Relaxed structures: Pm-3m PbTiO3(100) on F-43m GaAs(100)

2 cells of PbTiO3(100) on 2 of GaAs(100), with [01-1] along [001]; the film is strained by +1.7% and +1.7% in the plane and −1.0% along its normal. The learned potential PET-MAD placed the film on the substrate, for up to three pairs of terminations. DFT then relaxed up to 6 Å on each side of the interface, with the rest of the substrate held and the rest of the film rigid, and the same atoms of each slab alone.

The interface (16 As, 16 Ga, 30 O, 10 Pb and 10 Ti atoms), relaxed in r2SCAN+rVV10:
82
Lattice="3.9949 3.9949 0 -3.9949 3.9949 0 0 0 53.76" pbc="T T F"
Ga -3.994 3.994 6.801
As -0.006 2.286 6.896
As -0.003 5.702 6.896
Ga 1.994 1.995 8.404
Ga 1.993 5.991 8.403
As -2 3.992 9.851
As 1.999 3.991 9.85
Ga 0 0 11.259
Ga 0 3.995 11.259
As 0 1.998 12.671
As 0 5.992 12.671
Ga -1.998 1.998 14.084
Ga 1.998 1.998 14.084
As -1.998 3.995 15.496
As 1.997 3.995 15.496
Ga 0 0 16.909
Ga 0 3.995 16.909
As 0 1.998 18.321
As 0 5.992 18.321
Ga -1.998 1.998 19.733
Ga 1.998 1.998 19.733
As -1.998 3.995 21.146
As 1.997 3.995 21.146
Ga 0 3.989 22.545
Ga 0 0.002 22.566
As 0.001 2.009 23.971
As -0.001 5.973 23.956
Ga -1.988 5.966 25.385
Ga 1.988 5.964 25.381
As -2.26 3.971 26.819
As 2.262 3.975 26.818
Ga -0.001 3.93 27.495
O 0.02 4.022 29.37
O -1.991 2.042 29.556
O 2.003 2.019 29.55
Ti -2.152 4.247 29.587
Ti 2.059 4.271 29.583
O -0.011 0.074 29.699
Pb -0.078 2.338 31.394
Pb -0.146 6.242 31.402
O -1.865 4.02 31.456
O 1.928 3.983 31.451
O 0.028 0.041 33.36
O -1.978 2.042 33.42
O 2.03 2.04 33.423
Ti -2.093 4.188 33.417
Ti 1.898 4.198 33.424
O 0.027 4.027 33.457
Pb -0.014 2.093 35.345
O -2.011 4.09 35.345
O 1.984 4.09 35.345
Pb -0.014 6.088 35.345
O -0.014 0.095 37.29
O -2.011 2.093 37.29
O 1.984 2.093 37.29
Ti -2.011 4.09 37.29
O -0.014 4.09 37.29
Ti 1.984 4.09 37.29
Pb -0.014 2.093 39.234
O -2.011 4.09 39.234
O 1.984 4.09 39.234
Pb -0.014 6.088 39.234
O -0.014 0.095 41.178
O -2.011 2.093 41.178
O 1.984 2.093 41.178
Ti -2.011 4.09 41.178
O -0.014 4.09 41.178
Ti 1.984 4.09 41.178
Pb 0.177 2.263 43.073
O -2.091 4.02 43.117
O 1.904 4.02 43.117
Pb 0.177 6.258 43.073
O 1.871 2.055 45.099
O -0.057 3.98 45.085
O 3.938 3.98 45.085
Ti -1.878 4.181 45.121
Ti 2.117 4.181 45.121
O 1.871 6.05 45.099
Pb 0.377 2.319 46.917
Pb 0.377 6.314 46.917
O -2.134 4.032 46.966
O 1.861 4.032 46.966

The strained slab of Pm-3m PbTiO3(100) alone (30 O, 10 Pb and 10 Ti atoms), relaxed in r2SCAN+rVV10:
50
Lattice="3.9949 3.9949 0 -3.9949 3.9949 0 0 0 30.72" pbc="T T F"
O -1.945 2.005 6.634
O -3.934 4.009 6.633
O 0.064 4.013 6.638
O -1.946 5.997 6.638
Ti -2.11 4.17 6.762
Ti 1.889 4.174 6.762
Pb -0.144 2.213 8.411
Pb -0.15 6.202 8.412
O -1.949 4.011 8.564
O 2.05 4.015 8.564
O 0.036 0.04 10.546
O -1.969 2.029 10.546
O 0.037 4.026 10.542
O -1.961 6.023 10.542
Ti -2.113 4.176 10.569
Ti 1.884 4.177 10.569
Pb -0.014 2.079 12.471
O -2.012 4.077 12.471
O 1.983 4.077 12.471
Pb -0.014 6.074 12.471
O -0.014 0.082 14.415
O -2.012 2.079 14.415
O 1.983 2.079 14.415
Ti -2.012 4.077 14.415
O -0.014 4.077 14.415
Ti 1.983 4.077 14.415
Pb -0.014 2.079 16.36
O -2.012 4.077 16.36
O 1.983 4.077 16.36
Pb -0.014 6.074 16.36
O -0.014 0.082 18.304
O -2.012 2.079 18.304
O 1.983 2.079 18.304
Ti -2.012 4.077 18.304
O -0.014 4.077 18.304
Ti 1.983 4.077 18.304
Pb 0.177 2.249 20.198
O -2.091 4.007 20.242
O 1.904 4.007 20.242
Pb 0.177 6.244 20.198
O 1.871 2.042 22.225
O -0.058 3.966 22.21
O 3.937 3.966 22.21
Ti -1.878 4.167 22.247
Ti 2.117 4.167 22.247
O 1.871 6.037 22.225
Pb 0.377 2.306 24.043
Pb 0.377 6.301 24.043
O -2.135 4.018 24.092
O 1.86 4.018 24.092

The interface (16 As, 16 Ga, 30 O, 10 Pb and 10 Ti atoms), relaxed in r2SCAN+rVV10:
82
Lattice="3.9949 3.9949 0 -3.9949 3.9949 0 0 0 53.76" pbc="T T F"
Ga -3.994 3.994 6.71
As -0.006 2.286 6.805
As -0.003 5.702 6.804
Ga 1.994 1.995 8.312
Ga 1.993 5.991 8.311
As -2 3.992 9.76
As 1.999 3.991 9.758
Ga 0 0 11.167
Ga 0 3.995 11.167
As 0 1.998 12.579
As 0 5.992 12.579
Ga -1.998 1.998 13.992
Ga 1.998 1.998 13.992
As -1.998 3.995 15.404
As 1.997 3.995 15.404
Ga 0 0 16.817
Ga 0 3.995 16.817
As 0 1.998 18.229
As 0 5.992 18.229
Ga -1.998 1.998 19.642
Ga 1.998 1.998 19.642
As -1.998 3.995 21.054
As 1.997 3.995 21.054
Ga 0 0.007 22.471
Ga 0 3.989 22.461
As -0.001 2.005 23.888
As -0.001 5.986 23.862
Ga -1.983 5.955 25.289
Ga 1.981 5.955 25.288
As -2.243 3.973 26.764
As 2.239 3.975 26.763
Ga -0.002 3.93 27.51
O 0.013 4.034 29.416
Pb -2.124 5.525 29.539
Pb 2.088 5.523 29.536
O -0.003 0.169 29.648
O -1.976 4.042 31.443
Ti -0.027 7.766 31.446
O 0.029 2.045 31.497
Ti -0.023 3.837 31.475
O 1.988 4.072 31.455
O -0.005 5.965 31.453
O 0.011 0.056 33.424
O 0.006 4.024 33.406
Pb -2.055 5.726 33.431
Pb 1.988 5.724 33.432
O -0.005 1.948 35.358
O -2.002 3.946 35.358
Ti -0.005 3.946 35.358
O 1.993 3.946 35.358
O -0.005 5.943 35.358
Ti -0.005 7.941 35.358
O -0.005 3.946 37.302
Pb -2.002 5.943 37.302
Pb 1.993 5.943 37.302
O -0.005 7.941 37.302
O -0.005 1.948 39.247
O -2.002 3.946 39.247
Ti -0.005 3.946 39.247
O 1.993 3.946 39.247
O -0.005 5.943 39.247
Ti -0.005 7.941 39.247
O -0.005 3.946 41.191
Pb -2.002 5.943 41.191
Pb 1.993 5.943 41.191
O -0.005 7.941 41.191
O 0.061 1.976 43.109
Ti -0.111 3.884 43.091
Ti 3.884 3.884 43.091
O -1.94 3.957 43.107
O 2.055 3.957 43.107
O 0.061 5.971 43.109
O -3.922 3.932 45.092
O 0.073 3.932 45.092
Pb 1.806 2.016 45.238
Pb 1.806 6.011 45.238
Ti -0.121 4.04 46.898
Ti 3.874 4.04 46.898
O 0.059 1.897 47.023
O -1.928 3.912 47.037
O 2.067 3.912 47.037
O 0.059 5.892 47.023

The strained slab of Pm-3m PbTiO3(100) alone (30 O, 10 Pb and 10 Ti atoms), relaxed in r2SCAN+rVV10:
50
Lattice="3.9949 3.9949 0 -3.9949 3.9949 0 0 0 30.72" pbc="T T F"
O 3.69 3.828 6.638
O 0.113 4.246 6.638
Pb 2.164 5.56 6.636
Pb -1.62 5.77 6.637
O 0.208 1.977 8.395
O -2.03 3.736 8.394
Ti 0.106 3.824 8.473
Ti 0.116 7.83 8.473
O 1.942 4.306 8.588
O -0.366 5.996 8.588
O -0.082 3.986 10.463
O 3.952 4.025 10.463
Pb -1.868 5.816 10.53
Pb 2.118 5.807 10.53
O -0.005 1.95 12.41
O -2.003 3.948 12.41
Ti -0.005 3.948 12.41
O 1.992 3.948 12.41
O -0.005 5.945 12.41
Ti -0.005 7.943 12.41
O -0.005 3.948 14.354
Pb -2.003 5.945 14.354
Pb 1.992 5.945 14.354
O -0.005 7.943 14.354
O -0.005 1.95 16.299
O -2.003 3.948 16.299
Ti -0.005 3.948 16.299
O 1.992 3.948 16.299
O -0.005 5.945 16.299
Ti -0.005 7.943 16.299
O -0.005 3.948 18.243
Pb -2.003 5.945 18.243
Pb 1.992 5.945 18.243
O -0.005 7.943 18.243
Ti -0.111 3.886 20.143
Ti 3.884 3.886 20.143
O 0.061 1.978 20.162
O -1.94 3.959 20.159
O 2.055 3.959 20.159
O 0.061 5.973 20.162
O -3.922 3.934 22.144
O 0.073 3.934 22.144
Pb 1.805 2.018 22.29
Pb 1.805 6.013 22.29
Ti -0.122 4.042 23.95
Ti 3.873 4.042 23.95
O 0.058 1.899 24.075
O -1.928 3.914 24.089
O 2.067 3.914 24.089
O 0.058 5.894 24.075

The interface (16 As, 16 Ga, 30 O, 10 Pb and 10 Ti atoms), relaxed in r2SCAN+rVV10:
82
Lattice="3.9949 3.9949 0 -3.9949 3.9949 0 0 0 57.6" pbc="T T F"
As 0.002 5.972 7.288
Ga -1.498 5.989 9.074
Ga 1.494 5.989 9.08
As -1.999 3.994 10.4
As 1.998 3.991 10.401
Ga 0 0.022 11.833
Ga -0.001 3.974 11.832
As 0 1.998 13.248
As 0 5.992 13.248
Ga -1.998 1.998 14.66
Ga 1.998 1.998 14.66
As -1.998 3.995 16.073
As 1.997 3.995 16.073
Ga 0 0 17.485
Ga 0 3.995 17.485
As 0 1.998 18.898
As 0 5.992 18.898
Ga -1.998 1.998 20.31
Ga 1.998 1.998 20.31
As -1.998 3.995 21.723
As 1.997 3.995 21.723
Ga 0 0 23.135
Ga 0 3.995 23.135
As 0.012 5.993 24.541
As 0.054 1.998 24.562
Ga -1.977 2.001 25.923
Ga -1.932 5.991 26.018
As -1.99 3.946 27.409
As 2.004 4.046 27.401
Ga 0.007 0.539 28.728
Ga 0.016 3.449 28.724
As 0.75 1.993 30.45
O 1.442 6 32.664
Ti -0.752 2.213 32.835
O -0.564 4.028 32.789
O 3.488 4.017 32.79
O 1.515 2.072 32.896
Ti -0.608 6.207 32.926
Pb 1.278 4.158 34.564
Pb -2.723 4.301 34.612
O -0.56 2.012 34.694
O -0.431 6.041 34.722
O 1.491 2.051 36.637
Ti -0.685 2.195 36.687
O -0.512 4.045 36.676
O 3.472 4.051 36.692
O 1.472 6.056 36.73
Ti -0.646 6.194 36.711
O -0.567 2.1 38.61
Pb -2.565 4.097 38.61
Pb 1.43 4.097 38.61
O -0.567 6.095 38.61
Ti -0.567 2.1 40.554
O 1.43 2.1 40.554
O -0.567 4.097 40.554
O 3.428 4.097 40.554
Ti -0.567 6.095 40.554
O 1.43 6.095 40.554
O -0.567 2.1 42.499
Pb -2.565 4.097 42.499
Pb 1.43 4.097 42.499
O -0.567 6.095 42.499
Ti -0.567 2.1 44.443
O 1.43 2.1 44.443
O -0.567 4.097 44.443
O 3.428 4.097 44.443
Ti -0.567 6.095 44.443
O 1.43 6.095 44.443
Pb -2.374 4.267 46.337
Pb 1.621 4.267 46.337
O -0.646 2.03 46.382
O -0.646 6.025 46.382
O 1.387 1.989 48.349
O 1.387 5.984 48.349
Ti -0.434 2.19 48.386
O -0.68 4.06 48.364
O 3.315 4.06 48.364
Ti -0.434 6.185 48.386
O -0.69 2.041 50.231
Pb -2.173 4.324 50.182
Pb 1.822 4.324 50.182
O -0.69 6.036 50.231
